Relaxed surfaces of PLi6Zn2 (P-3m1)

Miller indices refer to the conventional cell with roughly a = 4.3 Å, c = 8.3 Å. A slab's termination, or an adsorbate's site, needn't be the most stable one. Unless it was free, the lattice is the bulk crystal's, which may come from another functional.

A (0001) slab (12 Li, 2 P and 4 Zn atoms), relaxed in r2SCAN with the first 8 atoms held:
18
Lattice="4.2713 0 0 -2.1356 3.699 0 0 0 29.3351" pbc="T T F"
Zn 0 2.466 11.734
Zn 2.136 1.233 12.157
Li 0 0 13.276
Li 0 2.466 14.363
Li 2.136 1.233 14.973
P 0 0 15.917
Li 0 2.466 16.861
Li 2.136 1.233 17.471
Li 2.136 1.233 6.855
P 0 0 7.957
Li 0 2.466 8.17
Li 2.136 1.233 9.296
Li 0 0 10.438
Li 0 0 18.498
Zn 0 2.466 19.657
Zn 2.136 1.233 20.115
Li 0 0 20.929
Li 0 2.466 22.229

A (0001) slab (24 Li, 4 P and 8 Zn atoms), relaxed in r2SCAN with the first 18 atoms held:
36
Lattice="4.2713 0 0 0 7.3981 0 0 0 29.9451" pbc="T T F"
Li 0 0 11.225
Li 2.136 3.699 11.225
Zn 0 2.466 12.344
Zn 2.136 6.165 12.344
Zn 2.136 1.233 12.767
Zn 0 4.932 12.767
Li 0 0 13.886
Li 2.136 3.699 13.886
Li 0 2.466 14.973
Li 2.136 6.165 14.973
Li 2.136 1.233 15.583
Li 0 4.932 15.583
P 0 0 16.527
P 2.136 3.699 16.527
Li 0 2.466 17.471
Li 2.136 6.165 17.471
Li 2.136 1.233 18.081
Li 0 4.932 18.081
Li 2.136 6.213 7.428
Li 2.136 1.482 7.56
Li 0 4.706 7.686
P 0 7.311 8.43
P 2.136 3.78 8.624
Li 0 2.407 9.059
Li 2.136 6.172 9.713
Li 2.136 1.347 10.125
Li 0 4.79 10.125
Li 2.136 3.688 19.131
Li 0 0.011 19.2
Zn 0 2.444 20.22
Zn 2.136 6.197 20.313
Zn 0 4.89 20.585
Zn 2.136 1.26 20.846
Li 2.136 3.951 21.715
Li 0 7.104 21.837
Li 0 2.374 22.695

A (01-11) slab (24 Li, 4 P and 8 Zn atoms), relaxed in r2SCAN:
36
Lattice="4.2713 0 0 2.1356 8.7617 0 0 0 27.1523" pbc="T T F"
Li 2.136 0.837 6.441
Li 2.136 3.522 7.42
Li 4.271 6.59 7.731
Zn 4.271 1.637 7.984
P 2.136 5.556 8.761
Zn 2.136 0.934 9.01
Li 4.271 4.227 9.132
Li 2.136 7.965 9.406
Li 2.136 3.364 10.187
Li 4.271 6.415 10.286
Li 4.271 1.668 10.767
Li 2.136 5.522 11.268
Zn 2.136 0.114 11.391
P 4.271 4.063 11.943
Zn 2.136 8.06 12.366
Li 2.136 2.672 12.593
Li 4.271 6.437 13.03
Li 4.271 1.738 13.465
Li 2.136 4.853 13.687
Li 2.136 0.154 14.122
Li 4.271 3.92 14.559
Zn 2.136 7.294 14.787
P 2.136 2.528 15.209
Zn 4.271 6.478 15.761
Li 4.271 1.069 15.884
Li 2.136 4.924 16.385
Li 2.136 0.177 16.866
Li 4.271 3.228 16.965
Li 2.136 7.389 17.746
Li 2.136 2.365 18.021
Zn 4.271 5.657 18.142
P 4.271 1.036 18.392
Zn 2.136 4.955 19.168
Li 2.136 0.002 19.421
Li 4.271 3.07 19.733
Li 4.271 5.755 20.711
